Relaxed crystal structures

La4Ti5Te3O24 (P1), relaxed in r2SCAN:
{"group": "P1", "cell": {"a": 7.175, "b": 7.343, "c": 10.601, "alpha": 112.32, "beta": 109.23, "gamma": 91.22}, "sites": [["La", "1a", 0, 0, 0], ["La", "1a", 0.0374, 0.407, 0.4521], ["La", "1a", 0.51, 0.9926, 0.5022], ["La", "1a", 0.5639, 0.408, -0.0386], ["Ti", "1a", 0.1071, 0.5837, 0.1425], ["Ti", "1a", 0.1108, 0.0046, 0.6493], ["Ti", "1a", 0.6049, 0.5199, 0.6227], ["Ti", "1a", 0.6226, 0.0162, 0.167], ["Ti", "1a", 0.9437, 0.8636, 0.3349], ["Te", "1a", 0.442, 0.8446, 0.8251], ["Te", "1a", 0.4239, 0.3779, 0.2903], ["Te", "1a", 0.9618, 0.3713, 0.8039], ["O", "1a", 0.1002, 0.1117, 0.513], ["O", "1a", 0.0748, 0.6809, 1.0062], ["O", "1a", 0.1821, 0.9026, 0.8198], ["O", "1a", 0.1432, 0.3864, 0.249], ["O", "1a", 0.1986, 0.8205, 0.3091], ["O", "1a", 0.2228, 0.2815, 0.8207], ["O", "1a", 0.3528, 0.0995, 0.1526], ["O", "1a", 0.3341, 0.5889, 0.6706], ["O", "1a", 0.3988, -0.0229, 0.6925], ["O", "1a", 0.3797, 0.491, 0.1491], ["O", "1a", 0.4248, 0.2873, 0.4424], ["O", "1a", 0.5052, 0.7616, -0.0136], ["O", "1a", 0.515, 0.629, 0.4567], ["O", "1a", 0.6034, 0.0896, -0.0147], ["O", "1a", 0.6682, 0.9267, 0.3142], ["O", "1a", 0.6289, 0.3608, 0.7312], ["O", "1a", 0.6817, 0.3155, 0.2858], ["O", "1a", 0.6895, 0.7814, 0.7922], ["O", "1a", 0.8679, 0.0792, 0.6767], ["O", "1a", 0.8557, 0.615, 0.1734], ["O", "1a", 0.8987, 0.0298, 0.2109], ["O", "1a", 0.8325, 0.4828, 0.5964], ["O", "1a", 0.9382, 0.3178, 0.9635], ["O", "1a", 0.9902, 0.7647, 0.4844]]}

BaLa4Ti4O15 (P3c1), relaxed in r2SCAN:
{"group": "P3c1", "cell": {"a": 5.579, "c": 22.579}, "sites": [["Ba", "2a", 0, 0, 0.0006], ["La", "2a", 0, 0, 0.1833], ["La", "2b", "1/3", "2/3", 0.0716], ["La", "2b", "1/3", "2/3", 0.3979], ["La", "2c", "2/3", "1/3", 0.291], ["Ti", "2a", 0, 0, 0.3419], ["Ti", "2b", "1/3", "2/3", 0.2384], ["Ti", "2c", "2/3", "1/3", 0.1341], ["Ti", "2c", "2/3", "1/3", 0.4482], ["O", "6d", 0.0055, 0.4792, 0.4839], ["O", "6d", 0.11, 0.334, 0.2903], ["O", "6d", 0.3344, 0.0894, 0.0994], ["O", "6d", 0.336, 0.1177, 0.8852], ["O", "6d", 0.4406, 0.0026, 0.6957]]}

TiNbSbO6 (P-1), relaxed in r2SCAN:
{"group": "P-1", "cell": {"a": 4.847, "b": 5.523, "c": 8.641, "alpha": 91.48, "beta": 106.28, "gamma": 90.81}, "sites": [["Ti", "2i", 0.0691, 0.3227, 0.152], ["Nb", "2i", 0.4107, 0.1816, 0.848], ["Sb", "2i", 0.3011, 0.7439, 0.5014], ["O", "2i", 0.0952, 0.9237, 0.7768], ["O", "2i", 0.1754, 0.4317, 0.7751], ["O", "2i", 0.2211, 0.6531, 0.0603], ["O", "2i", 0.3397, 0.1536, 0.0622], ["O", "2i", 0.3501, 0.4164, 0.3616], ["O", "2i", 0.4852, 0.0853, 0.6358]]}
